Relaxed crystal structures

LiCr(CO3)2 (R-3), relaxed in r2SCANh:
{"group": "R-3", "cell": {"a": 4.578, "c": 14.806}, "sites": [["Li", "3a", 0, 0, 0], ["Cr", "3b", 0, 0, 0.5], ["C", "6c", 0, 0, 0.2441], ["O", "18f", 0.0161, 0.2871, 0.2448]]}
